Relaxed point defects in Ba4GaON3 (Pbca)

Each is one defect in a periodic cell, named by the atoms that it adds and removes. Nearby atoms may have rearranged, and its site needn't be the most stable one. Unless it was free, the lattice is the bulk crystal's, which may come from another functional.

Ga in place of one O atom (Ba64Ga17N48O15, charge -2, atomic moments summing to 0.5 μB), relaxed in r2SCAN:
144
Lattice="-7.8764 0 7.8645 7.8764 0 7.8645 0 24.7194 0" pbc="T T T"
N -0.622 21.51 1.081
Ba -1.06 10.84 1.246
N 1.134 15.524 1.179
Ba -0.086 1.45 1.276
Ba 0.427 18.903 1.869
Ba -0.416 6.598 2.086
Ba 1.304 22.89 2.289
N -1.26 3.25 2.759
Ba -0.143 13.839 2.772
N 0.519 9.267 2.862
O -1.986 11.697 3.744
Ba 2.422 15.973 3.704
O -2.518 24.236 3.711
Ba 1.389 3.654 3.783
Ga -2.425 4.272 3.845
Ga -1.552 16.602 3.799
N -1.48 18.483 3.847
N -2.455 6.155 3.915
N 1.54 6.331 3.985
Ga 1.627 8.194 4.028
N 2.501 18.523 3.981
O 1.946 13.045 4.124
Ga 2.419 20.406 4.088
Ba -1.538 21.133 4.149
Ga 1.618 0.545 4.197
Ba -2.462 8.736 4.184
N -3.557 3.245 5.024
N -0.525 15.521 5.012
N 4.627 3.26 5.129
N -5.08 9.198 5.128
N 2.799 9.23 5.112
Ba 0.122 10.879 5.085
Ba 3.971 23.177 5.064
Ba -2.846 13.91 5.174
Ba 5.021 13.874 5.185
N 1.129 21.296 5.151
Ba -4.291 23.222 5.184
Ba -1.331 1.503 5.298
Ba 3.549 5.832 5.811
Ba 0.428 18.285 5.786
Ba -4.381 5.841 5.85
Ba -0.407 6.006 5.969
Ba -3.499 18.075 5.968
Ba 4.364 18.173 5.989
Ba 1.057 13.873 6.619
N -2.782 21.505 6.643
Ba 0.102 23.24 6.608
Ba -5.124 1.58 6.684
N -1.163 9.199 6.693
Ba -3.829 10.925 6.683
Ba 4.097 10.898 6.701
N 5.003 21.314 6.66
N -4.453 15.433 6.797
N 3.416 15.462 6.79
Ba 3.22 1.495 6.891
N 0.268 3.364 6.883
Ba -5.406 20.942 7.449
O 5.798 0.543 7.56
Ba 1.543 8.772 7.633
Ga 5.517 8.175 7.745
Ba -6.298 8.716 7.688
O 5.93 13.045 7.688
O -1.879 13.086 7.686
Ga 6.253 20.417 7.749
Ga -1.566 20.513 7.717
Ba 2.47 21.029 7.686
O -5.804 23.765 7.656
N -2.45 6.348 7.794
N 5.45 6.309 7.823
Ga -2.402 8.207 7.767
N 6.427 18.539 7.803
N -1.487 18.626 7.775
O -2.095 0.803 7.929
N 1.541 6.222 7.887
N -5.415 18.377 7.905
N 2.443 18.415 7.928
Ba -2.3 3.738 7.989
Ga -6.36 4.264 8.042
Ga 1.512 4.328 7.959
N -6.441 6.157 7.96
O -5.968 11.657 8.025
Ga -5.515 16.516 7.988
Ga 2.351 16.55 7.967
Ba 5.505 3.76 8.088
O 2.006 11.725 8.074
Ba -1.461 16.029 8.102
Ba 6.371 15.98 8.106
O 2.089 23.995 8.224
N 4.463 9.247 8.947
N -3.443 9.306 8.944
Ba 0.205 1.551 8.962
N 2.731 3.331 9.02
Ba -4.019 13.823 9.017
Ba 3.81 13.836 9.023
N 1.139 15.543 9.041
N -0.553 21.532 8.989
N -5.021 3.394 9.066
Ba -1.077 10.843 9.106
Ba -2.797 23.18 9.101
Ba 4.889 23.174 9.174
Ba 3.523 6.544 9.742
Ba 0.41 18.913 9.724
Ba -4.359 6.266 9.765
Ba -0.398 6.573 9.909
Ba 4.359 18.847 9.929
Ba -3.52 18.858 9.878
Ba -3.575 1.698 10.437
Ba -5.032 10.869 10.542
N -1.084 3.312 10.608
Ba 2.874 10.863 10.553
Ba -0.122 13.794 10.623
N -2.787 15.502 10.596
N 5.082 15.595 10.622
Ba 0.97 23.189 10.576
Ba 3.937 1.542 10.714
N 0.541 9.265 10.711
N -4.37 21.427 10.728
N 3.358 21.465 10.665
Ba 2.406 15.974 11.528
Ba 1.515 3.727 11.551
O -1.969 11.694 11.614
Ga -2.257 4.297 11.739
N -2.395 6.186 11.744
Ga -1.573 16.51 11.654
N -1.468 18.368 11.681
O -1.66 23.837 11.717
N 1.505 6.326 11.87
Ga 1.586 8.19 11.922
N 2.47 18.54 11.891
Ga 2.342 20.42 11.879
O 1.766 0.815 12.047
Ba -2.475 8.74 11.973
O 2.02 13.064 11.968
Ba -1.526 20.971 11.982
N -0.527 15.437 12.865
N 1.09 21.378 12.938
Ba -0.987 1.545 13.03
Ba 0.124 10.862 12.986
Ba 0.405 18.126 13.657
Ba -0.404 5.897 13.86
N -1.144 9.172 14.544
Ba 1.082 13.86 14.477
Ba -0.238 23.173 14.468
N 0.472 3.181 14.732

Ga in place of one N atom (Ba64Ga17N47O16, charge +2), relaxed in r2SCAN:
144
Lattice="-7.8764 0 7.8645 7.8764 0 7.8645 0 24.7194 0" pbc="T T T"
N -0.401 21.581 0.969
Ba -0.079 1.373 1.232
Ba -1.137 10.862 1.176
N 1.175 15.568 1.222
Ba 0.461 18.931 1.844
Ba -0.449 6.702 2.009
Ba 1.149 23.085 2.605
Ba -0.123 13.852 2.706
N -1.179 3.097 2.842
N 0.388 9.28 2.889
Ba 1.336 3.78 3.546
O -1.941 24.073 3.621
Ba 2.425 15.971 3.718
N 1.546 6.353 3.83
Ba -2.742 8.789 3.815
Ga -1.521 16.572 3.78
N -1.418 18.443 3.806
N -2.365 6.089 3.898
Ga 1.621 8.226 3.937
Ga -2.252 4.2 4.018
O -2.389 11.515 3.993
N 2.519 18.585 4.022
Ga 2.443 20.453 4.015
O 1.857 13.051 4.17
Ba -1.451 21.026 4.162
O 1.742 0.699 4.26
Ba -0.903 1.273 5.019
N -0.509 15.526 5.035
Ba 3.844 23.187 5.01
N 4.413 3.125 5.135
N -3.533 3.214 5.1
N 1.234 21.488 5.069
Ba -3.953 23.194 5.093
N 2.647 9.18 5.201
Ba -0.022 10.819 5.159
Ba -2.78 13.955 5.24
Ba 5.105 13.964 5.202
Ba 3.405 5.853 5.845
Ba -4.39 6.011 5.803
Ba 0.453 18.177 5.788
Ba -0.543 6.816 5.882
Ba -3.458 18.083 5.973
Ba 4.426 18.062 5.95
Ba -3.797 10.897 6.547
Ba 4.041 10.919 6.483
N 5.227 21.53 6.524
Ga 0.317 3.978 6.62
Ba 1.049 13.838 6.63
N -2.686 21.548 6.625
Ba -5.125 1.41 6.654
Ba 3.169 1.35 6.842
N 6.59 9.23 6.815
N -1.363 9.298 6.837
N 3.451 15.427 6.794
N -4.431 15.462 6.804
Ba 0.082 23.217 6.771
Ba 2.618 20.956 7.475
O -1.921 0.748 7.613
O 5.76 0.686 7.631
Ba -5.339 20.977 7.59
N 1.167 5.385 7.676
N 5.302 6.364 7.734
O 6.097 13.146 7.725
Ga 6.373 20.515 7.655
Ga -1.504 20.558 7.746
Ba -2.596 3.489 7.775
N -2.465 6.314 7.767
Ga 5.297 8.227 7.824
O -1.819 13.158 7.757
N -1.435 18.688 7.79
N 6.413 18.65 7.773
Ba 5.733 3.803 7.939
Ga -6.415 4.186 7.87
N -6.51 6.054 7.881
Ga -2.508 8.186 7.914
Ba -6.148 8.848 7.906
N -5.396 18.409 7.889
N 2.516 18.38 7.884
Ga -5.503 16.547 7.977
Ga 2.394 16.522 7.977
O 2.371 23.756 7.963
O -5.7 23.909 8.012
Ba 1.671 8.984 8.092
O 1.914 11.595 8.081
O -5.928 11.665 8.094
Ba -1.425 16.066 8.11
Ba 6.459 16.059 8.11
Ga 1.752 3.684 8.448
N -5.113 3.254 8.948
N -0.405 21.625 8.925
Ba -4.022 13.885 8.984
Ba 3.892 13.858 8.951
Ba -2.972 23.257 8.975
N -3.617 9.17 9.091
N 4.296 9.239 9.072
Ba -1.225 10.875 9.139
N 1.174 15.556 9.073
Ba 5.041 23.162 9.055
N 3.352 3.381 9.21
Ba -0.321 1.184 9.62
Ba -4.382 6.062 9.715
Ba 0.52 18.935 9.697
Ba 3.543 6.043 9.81
Ba -0.497 6.083 9.86
Ba -3.481 18.802 9.89
Ba 4.417 18.845 9.893
Ba 1.362 23.052 10.432
Ba -5.097 11.026 10.633
Ba -0.13 13.874 10.57
N 5.13 15.549 10.601
N -2.765 15.606 10.607
N -4.401 21.513 10.648
N -1.158 3.256 10.731
N 0.38 9.283 10.691
Ba 2.81 11.094 10.723
N 3.57 21.494 10.735
Ba 4.062 1.536 10.823
Ba -4.019 1.569 10.8
O -2.176 24.367 11.316
Ba 2.456 15.968 11.567
Ga -1.508 16.606 11.631
N -1.4 18.48 11.643
N 1.541 6.322 11.677
Ga 1.554 8.201 11.739
Ba -2.654 8.69 11.697
N -2.452 6.065 11.814
O -2.338 11.528 11.804
Ga -2.348 4.198 11.879
N 2.543 18.575 11.885
Ga 2.485 20.442 11.929
Ba -1.459 21.039 11.881
O 1.679 0.775 11.954
O 1.865 13.096 12.025
Ba 1.355 3.653 12.058
N -0.512 15.551 12.884
N 1.235 21.474 12.924
N 2.637 9.18 12.992
Ba -0.028 10.805 13.004
Ba -1.156 1.415 13.127
Ba 0.46 18.2 13.633
Ba -0.505 6.633 13.823
Ba 1.05 13.842 14.487
Ba 0.014 23.146 14.5
N 0.437 2.998 14.664

Ga in place of one N atom (Ba64Ga17N47O16, charge +4), relaxed in r2SCAN:
144
Lattice="-7.8764 0 7.8645 7.8764 0 7.8645 0 24.7194 0" pbc="T T T"
Ba -0.991 10.899 1.03
N -0.403 21.688 0.984
N 1.228 15.488 1.231
Ba -0.238 1.311 1.415
Ba 0.497 19.031 1.835
Ba -0.354 6.685 1.976
Ba 1.251 23.07 2.534
N -2.706 15.616 2.728
N -1.235 3.21 2.776
N 0.478 9.264 2.827
Ba -0.15 13.833 2.761
O -2.223 24.379 3.571
Ba 1.347 3.664 3.707
Ba 2.431 15.993 3.702
N -2.335 6.149 3.843
O -2.153 11.592 3.829
Ga -1.463 16.591 3.796
N -1.358 18.459 3.808
Ga -2.348 4.265 3.891
N 1.511 6.324 3.916
Ga 1.603 8.204 3.968
Ga 2.477 20.447 4.027
Ba -2.349 8.972 4.127
N 2.571 18.58 4.056
Ba -1.489 21.012 4.112
O 1.595 0.829 4.204
O 1.882 12.913 4.16
N -0.476 15.519 5.05
N 1.238 21.486 5.04
Ba -1.113 1.376 5.113
N -3.44 3.23 5.099
N 2.721 9.214 5.116
Ba -4.029 23.228 5.063
Ba 3.788 23.205 5.072
N 4.248 3.191 5.202
Ba 0.172 10.934 5.17
Ba -2.823 13.943 5.185
Ba 5.186 13.941 5.235
Ba -4.419 5.91 5.665
Ba 0.485 18.228 5.798
Ba 3.415 5.893 5.867
Ba -0.532 6.38 5.91
Ba -3.448 18.023 5.974
Ba 4.449 18.01 5.974
N 5.241 21.622 6.541
Ba -3.827 10.975 6.584
Ba 3.877 11.017 6.551
Ba 1.131 13.91 6.604
N -2.636 21.548 6.586
N -1.208 9.06 6.659
Ba 0.05 23.182 6.696
Ba -5.054 1.353 6.817
N -4.407 15.426 6.81
N 3.472 15.389 6.794
Ba 2.863 1.417 6.909
Ga 1.024 3.934 7.549
Ba 2.638 20.927 7.499
Ga 5.483 8.34 7.576
Ba -6.132 8.687 7.638
O -2.135 12.817 7.58
Ba -5.208 20.958 7.555
O -1.972 0.836 7.682
N -2.565 6.24 7.71
N 5.419 6.453 7.698
Ga -2.521 8.134 7.715
Ga -1.496 20.533 7.722
Ga 6.372 20.599 7.687
N -6.525 5.963 7.796
Ba 1.496 8.717 7.756
O 6.156 13.219 7.771
N -1.439 18.662 7.808
N 6.423 18.733 7.793
O 5.331 1.021 7.916
Ba -2.581 3.548 7.884
O 1.676 11.424 7.931
O -6.069 11.452 7.882
N -5.392 18.368 7.903
N 2.525 18.351 7.899
O -5.546 23.811 7.945
O 2.296 23.754 7.936
Ba 5.664 3.839 8.01
Ga -6.486 4.094 7.952
Ga -5.492 16.507 7.976
Ga 2.405 16.495 7.98
N 1.421 5.769 8.06
Ba -1.378 16.095 8.122
Ba 6.578 16.087 8.113
N 4.448 9.413 8.775
N -3.547 9.193 8.898
N -0.405 21.61 8.904
N -5.165 3.23 9.045
Ba -1.103 10.833 9.011
Ba -2.866 23.24 9.031
N 2.057 3.116 9.099
Ba -3.972 13.9 9.057
Ba 3.997 13.905 9.07
N 1.181 15.51 9.055
Ba 4.973 23.226 9.052
Ba -0.247 1.29 9.634
Ga 1.844 4.895 9.72
Ba -4.466 6.073 9.704
Ba 0.522 18.975 9.709
Ba 3.942 6.952 9.759
Ba -0.796 6.473 9.871
Ba -3.466 18.76 9.899
Ba 4.436 18.751 9.888
Ba -5.178 10.922 10.396
Ba 1.31 23.035 10.404
N 0.471 8.969 10.501
Ba 2.853 10.88 10.465
Ba -0.094 13.804 10.644
N -2.702 15.576 10.616
N -4.365 21.49 10.644
Ba 3.908 1.644 10.677
N 3.539 21.487 10.671
Ba -4.02 1.543 10.782
N -1.338 3.161 10.845
N 1.629 5.897 11.316
O -2.172 24.333 11.432
Ga 1.604 7.93 11.557
O -1.943 11.594 11.556
Ba 2.384 16.009 11.576
Ga -1.448 16.585 11.642
N -1.376 18.456 11.653
Ba -2.699 8.847 11.79
Ga -2.471 4.216 11.913
N -2.518 6.097 11.856
N 2.571 18.569 11.903
Ga 2.51 20.433 11.899
Ba -1.52 21.037 11.908
O 1.961 12.899 11.983
O 1.826 0.691 12.107
Ba 1.138 3.321 12.296
N 2.764 8.773 12.772
Ba 0.186 10.728 12.81
N -0.424 15.527 12.877
N 1.254 21.448 12.913
Ba -1.504 1.398 13.34
Ba -0.491 6.497 13.722
Ba 0.472 18.319 13.656
N -1.079 9.164 14.409
Ba 0.138 23.158 14.417
Ba 1.094 13.815 14.477
N 0.26 2.906 14.833

Ga in place of one N atom (Ba64Ga17N47O16, charge -2), relaxed in r2SCAN:
144
Lattice="-7.8764 0 7.8645 7.8764 0 7.8645 0 24.7194 0" pbc="T T T"
N -0.502 21.507 1.076
N 1.155 15.563 1.189
Ba -0.003 1.431 1.277
Ba -1.082 10.83 1.285
Ba 0.435 18.909 1.879
Ba -0.459 6.647 2.091
N -1.347 3.187 2.585
Ba 1.175 23.152 2.609
Ba -0.091 13.83 2.783
N 0.489 9.297 2.913
Ba 1.292 3.766 3.522
Ba 2.449 16.022 3.679
O -1.992 23.865 3.683
O -2.075 11.692 3.805
Ga -1.553 16.591 3.803
N -1.465 18.463 3.845
N 1.557 6.357 3.921
O 2.368 0.353 4.008
Ga 1.632 8.22 4.037
Ba -2.647 8.645 4.039
N 2.497 18.617 4.022
Ga 2.395 20.49 4.048
Ga -2.106 4.15 4.108
N -2.282 6.085 4.068
O 2.061 13.177 4.089
Ba -1.486 21.147 4.14
N -3.671 3.172 4.899
N -0.501 15.521 5.012
Ba -4.183 23.173 5.048
N 4.527 3.111 5.076
N -5.143 9.271 5.144
N 1.176 21.498 5.101
Ba 3.879 23.227 5.052
N 2.768 9.23 5.173
Ba 0.035 10.785 5.192
Ba -2.814 13.943 5.201
Ba 5.026 13.915 5.155
Ba -1.811 1.242 5.376
Ba -4.306 5.738 5.837
Ba 3.409 5.738 5.84
Ba 0.426 18.209 5.789
Ba -3.508 18.183 5.972
Ba 4.377 18.151 5.995
Ba -0.364 6.419 6.068
Ga 0.228 3.172 6.352
Ba 2.939 1.518 6.535
Ba 1.084 13.879 6.604
N -2.837 21.52 6.632
Ba 0.122 23.35 6.633
Ba -5.207 1.516 6.652
N 6.715 9.119 6.723
N -1.352 9.241 6.7
Ba -3.787 10.931 6.662
Ba 4.119 10.935 6.673
N 5.1 21.386 6.674
N -4.445 15.487 6.79
N 3.421 15.496 6.78
O 5.996 0.554 7.615
Ba 2.483 21.038 7.591
Ba -5.449 21.057 7.611
Ba -6.256 8.743 7.706
O -1.854 13.115 7.73
O 5.991 13.072 7.657
Ga -1.551 20.568 7.664
Ba 5.655 3.669 7.804
N 5.406 6.285 7.817
Ga 5.443 8.149 7.81
Ga -2.49 8.198 7.816
N 6.423 18.555 7.806
N -1.465 18.685 7.766
Ga 6.322 20.435 7.756
Ga -6.437 4.235 7.928
N -2.479 6.335 7.852
N -5.404 18.432 7.932
N 2.455 18.426 7.933
O -5.885 23.899 7.931
O -2.305 0.804 7.978
Ga 1.474 4.318 8.013
N -6.442 6.112 7.99
Ba 1.862 8.728 8.001
Ga -5.5 16.563 7.985
Ga 2.355 16.565 7.981
O 2.251 23.833 7.997
Ba -2.471 3.737 8.134
N 1.643 6.232 8.091
O -5.915 11.703 8.082
O 2.128 11.837 8.132
Ba 6.401 15.999 8.132
Ba -1.48 16.066 8.113
N -0.471 21.637 8.835
N -5.228 3.171 8.938
N 2.705 3.248 9.049
N -3.529 9.24 9.039
N 4.478 9.292 9.003
Ba -4.037 13.848 9.009
Ba 3.849 13.867 8.968
N 1.133 15.557 9.034
Ba -2.827 23.181 9.107
Ba 4.935 23.181 9.096
Ba 0.071 1.492 9.203
Ba -1.125 10.785 9.153
Ba 0.425 18.984 9.709
Ba -4.378 6.427 9.788
Ba 3.627 5.773 9.857
Ba -0.377 6.468 9.927
Ba -3.505 18.92 9.894
Ba 4.364 18.881 9.925
Ba -3.803 1.576 10.477
Ba 3.997 1.652 10.505
Ba 1.039 23.149 10.52
N -1.187 3.211 10.639
Ba -5.046 10.925 10.596
Ba -0.128 13.814 10.578
N -2.776 15.564 10.593
N 5.09 15.583 10.632
N 0.522 9.274 10.703
Ba 2.928 11.002 10.653
N -4.458 21.518 10.657
N 3.393 21.502 10.702
Ba 2.418 15.983 11.54
Ga -1.545 16.568 11.641
O -1.764 23.829 11.625
O -2.068 11.633 11.662
N -1.45 18.435 11.672
Ba 1.378 3.638 11.781
Ga -2.325 4.214 11.779
N -2.42 6.09 11.797
Ga 1.656 8.203 11.839
O 1.724 0.757 11.873
N 1.607 6.341 11.862
N 2.462 18.562 11.866
Ga 2.361 20.437 11.91
Ba -2.559 8.686 12.016
O 1.959 13.091 12.003
Ba -1.511 21.035 12.073
N -0.514 15.494 12.855
Ba -1.086 1.401 12.966
Ba 0.083 10.823 12.984
N 1.132 21.435 12.956
Ba 0.423 18.152 13.659
Ba -0.425 6.215 13.845
Ba 1.056 13.864 14.474
N 0.394 3.211 14.553
Ba -0.184 23.184 14.574

Ga in place of one N atom (Ba64Ga17N47O16, charge +3, atomic moments summing to 0.6 μB), loosely relaxed in r2SCAN:
144
Lattice="-7.8764 0 7.8645 7.8764 0 7.8645 0 24.7194 0" pbc="T T T"
Ba -0.844 11.157 0.895
N -0.399 21.689 0.971
Ba -0.3 1.581 1.35
Ba 0.494 19.008 1.793
Ba -0.442 5.741 2.049
Ba 1.181 23.14 2.479
N 0.53 9.274 2.742
N -1.408 3.21 2.927
Ba -0.057 13.828 2.889
Ba 2.515 16.038 3.582
O -2.211 24.35 3.556
Ba -1.982 9.199 3.703
O -1.771 11.779 3.661
Ga 1.58 8.16 3.843
Ga -1.471 16.562 3.777
N -1.359 18.433 3.78
Ga -2.631 4.295 3.95
N 1.544 6.281 3.915
N -2.335 6.175 3.971
N 2.599 18.618 4.007
Ga 2.466 20.48 3.99
Ba 1.554 3.612 4.138
Ba -1.493 20.984 4.095
O 2.108 13.014 4.199
O 1.512 0.79 4.548
Ba -1.176 1.388 5.032
N 2.705 9.16 5.037
N -0.466 15.504 5.033
N 1.201 21.477 5.005
Ba -4.057 23.209 4.988
Ba 3.827 23.23 5.016
Ba -2.882 13.83 5.129
Ba 5.093 13.884 5.147
N -3.694 3.247 5.152
N 4.041 3.198 5.329
Ba 0.352 10.872 5.36
Ba -4.431 6.442 5.712
Ba -0.577 6.466 5.837
Ba 0.51 18.194 5.751
Ba 3.413 6.562 5.917
Ba 4.467 17.997 5.936
Ba -3.442 18.062 5.94
Ba -3.935 10.7 6.545
N 5.275 21.671 6.508
Ba 3.938 10.819 6.561
Ba 1.192 13.948 6.571
N -2.645 21.525 6.556
Ba 0.057 23.156 6.581
N -1.222 9.079 6.672
N -4.423 15.475 6.724
N 3.487 15.414 6.769
Ba -4.954 1.228 6.963
Ba 2.675 1.295 6.964
O -2.206 12.816 7.482
Ba 2.672 20.939 7.46
Ba -5.272 20.966 7.479
Ba -2.721 3.639 7.616
O 6.14 13.28 7.613
Ga 6.411 20.623 7.633
Ga 1.115 4.062 7.661
N -1.41 18.635 7.742
N 6.454 18.751 7.707
Ga -1.482 20.511 7.665
O -2.272 0.925 7.766
N -6.271 5.997 7.75
Ga 5.726 8.388 7.81
O 5.207 1.106 7.943
Ba 4.97 3.954 7.883
Ga -6.438 4.13 7.87
N -2.334 6.239 7.908
Ga -2.376 8.115 7.898
O 1.598 11.313 7.876
O -6.025 11.538 7.936
Ga -5.469 16.537 7.939
N -5.36 18.399 7.903
N 2.556 18.359 7.888
O 2.275 23.663 7.917
N 5.63 6.516 7.964
Ba 1.179 8.548 8.025
Ga 2.431 16.503 7.964
O -5.569 23.721 7.963
Ba -6.382 8.641 8.138
Ba 6.578 16.044 8.1
Ba -1.413 16.053 8.056
N 1.951 5.728 8.186
N -3.58 9.189 8.881
N 4.598 9.528 8.869
Ba -1.14 10.991 8.932
Ba -4.041 13.863 8.94
N -0.433 21.58 8.885
Ba 4.026 13.87 9.03
N -6.646 15.515 9.029
N 1.188 15.509 9.011
Ba -2.856 23.163 9.022
Ba 5.021 23.248 9.008
N -5.392 3.16 9.142
N 1.709 3.011 9.251
Ba -0.494 1.347 9.696
Ba -4.441 5.912 9.748
Ba 0.515 18.934 9.657
Ba 4.464 18.786 9.837
Ga 2.301 4.768 9.877
Ba 3.952 7.102 9.908
Ba -3.438 18.865 9.852
Ba -0.721 5.629 10.014
Ba 1.267 23.045 10.33
Ba 2.774 10.851 10.415
N 0.238 8.897 10.495
Ba -5.011 10.948 10.547
N -2.708 15.559 10.54
N 5.188 15.596 10.54
Ba 3.876 1.607 10.639
N 3.523 21.499 10.602
Ba -4.011 1.536 10.714
Ba -0.054 13.832 10.658
N -4.373 21.559 10.65
N -1.73 3.152 10.874
N 1.654 5.905 11.414
O -2.12 24.372 11.427
Ga 1.443 7.892 11.511
Ba -2.409 8.741 11.486
O -1.934 11.612 11.485
Ba 2.478 16.014 11.499
Ga -1.465 16.562 11.574
N -1.384 18.432 11.634
N 2.571 18.587 11.848
Ga 2.491 20.445 11.833
O 2.116 12.965 11.918
Ba -1.465 20.993 11.931
N -2.506 6.096 12.001
Ga -2.695 4.237 12.095
O 1.948 0.542 12.308
Ba 1.415 3.276 12.441
N 2.674 8.933 12.526
Ba 0.217 10.685 12.832
N -0.4 15.501 12.781
N 1.245 21.463 12.863
Ba -1.563 1.52 13.407
Ba 0.487 18.195 13.602
Ba -0.453 6.388 13.842
Ba 0.148 23.243 14.299
Ba 1.133 13.862 14.39
N -1.014 9.22 14.462
N 0.076 3.151 14.825

Ga in place of one N atom (Ba64Ga17N47O16, charge -1, atomic moments summing to 0.4 μB), relaxed in r2SCAN:
144
Lattice="-7.8764 0 7.8645 7.8764 0 7.8645 0 24.7194 0" pbc="T T T"
N -0.499 21.513 1.08
Ba -0.016 1.396 1.198
N 1.151 15.554 1.191
Ba -1.088 10.825 1.279
Ba 0.428 18.894 1.884
Ba -0.443 6.704 2.058
N -1.325 3.139 2.599
Ba 1.146 23.162 2.641
Ba -0.094 13.841 2.769
N 0.491 9.306 2.914
Ba 1.285 3.79 3.464
Ba 2.454 16.015 3.684
O -1.986 23.837 3.686
Ga -1.562 16.586 3.801
N 1.552 6.365 3.91
O -2.146 11.612 3.872
N -1.474 18.456 3.851
Ga -2.216 4.14 3.964
N -2.275 6.04 4.027
Ga 1.635 8.229 4.037
Ba -2.64 8.65 4.032
N 2.487 18.622 4.024
O 2.331 0.397 4.093
O 2.044 13.163 4.079
Ga 2.381 20.493 4.051
Ba -1.474 21.128 4.147
N -3.615 3.134 4.915
N -0.508 15.509 5.004
N 4.538 3.107 5.072
N 1.171 21.508 5.113
Ba -4.161 23.153 5.065
Ba 3.875 23.215 5.059
N 2.77 9.237 5.171
N -5.12 9.262 5.156
Ba 0.031 10.792 5.202
Ba -2.831 13.947 5.19
Ba 5.031 13.917 5.153
Ba -1.734 1.244 5.264
Ba -4.304 5.72 5.843
Ba 3.42 5.738 5.831
Ba 0.423 18.184 5.792
Ba 4.373 18.147 5.996
Ba -3.519 18.194 5.975
Ba -0.376 6.407 6.057
Ga 0.317 3.217 6.376
Ba 3.018 1.519 6.55
Ba -3.731 10.936 6.646
Ba 1.086 13.876 6.597
N -2.849 21.509 6.637
Ba -5.164 1.517 6.661
N -1.307 9.193 6.722
Ba 4.139 10.948 6.663
N 5.091 21.395 6.687
Ba 0.1 23.342 6.675
N 6.724 9.125 6.751
N -4.446 15.488 6.79
N 3.415 15.496 6.771
O 5.904 0.588 7.596
Ba 2.463 21.024 7.595
Ba -5.461 21.051 7.646
O -1.876 13.07 7.719
O 5.994 13.063 7.664
Ga -1.558 20.561 7.666
Ba 5.715 3.706 7.773
N -2.482 6.294 7.82
N 5.41 6.294 7.78
Ga -2.479 8.161 7.815
Ga 5.42 8.16 7.807
Ba -6.177 8.793 7.752
N 6.412 18.563 7.811
N -1.469 18.68 7.766
Ga 6.317 20.44 7.764
O -2.2 0.766 7.872
Ga -6.428 4.221 7.918
N -5.414 18.427 7.938
N 2.451 18.422 7.935
N -6.444 6.092 7.996
Ba 1.841 8.78 7.97
Ga -5.507 16.558 7.986
Ga 2.349 16.56 7.977
O -5.934 23.963 7.959
Ga 1.488 4.359 8.061
N 1.628 6.262 8.072
O -5.893 11.665 8.067
O 2.137 11.821 8.118
Ba 6.396 16 8.129
Ba -1.491 16.063 8.103
O 2.217 23.889 8.059
Ba -2.452 3.691 8.158
N -0.476 21.633 8.835
N -5.2 3.168 8.94
N 4.466 9.274 9.022
Ba -4.046 13.849 8.998
Ba 3.831 13.868 8.954
N 1.126 15.554 9.032
N 2.686 3.297 9.109
N -3.501 9.188 9.065
Ba -2.818 23.194 9.101
Ba 4.924 23.161 9.107
Ba 0.117 1.505 9.219
Ba -1.138 10.776 9.17
Ba 0.417 18.973 9.715
Ba 3.607 5.854 9.818
Ba -4.357 6.371 9.783
Ba -0.373 6.545 9.934
Ba -3.51 18.925 9.9
Ba 4.354 18.883 9.934
Ba -3.811 1.571 10.536
Ba 3.933 1.615 10.451
Ba 1.04 23.146 10.532
N -1.182 3.173 10.645
Ba -5.037 10.947 10.615
Ba -0.117 13.816 10.571
N -2.775 15.551 10.586
N 5.087 15.574 10.624
N 0.518 9.279 10.725
Ba 2.936 11.012 10.666
N -4.474 21.533 10.662
N 3.387 21.511 10.722
Ba 2.416 15.988 11.543
Ga -1.548 16.559 11.638
O -1.786 23.845 11.605
O -2.115 11.576 11.698
N -1.46 18.427 11.679
O 1.655 0.818 11.798
Ba 1.35 3.681 11.805
Ga -2.288 4.206 11.793
N -2.385 6.077 11.804
N 1.626 6.354 11.838
Ga 1.682 8.217 11.838
N 2.444 18.576 11.87
Ga 2.346 20.448 11.928
Ba -2.597 8.706 11.989
O 1.964 13.095 11.996
Ba -1.511 21.026 12.074
N -0.513 15.484 12.849
Ba -1.033 1.37 12.93
Ba 0.09 10.821 13.003
N 1.128 21.453 12.982
Ba 0.414 18.146 13.663
Ba -0.414 6.393 13.847
Ba 1.061 13.862 14.469
N 0.41 3.158 14.578
Ba -0.2 23.168 14.587
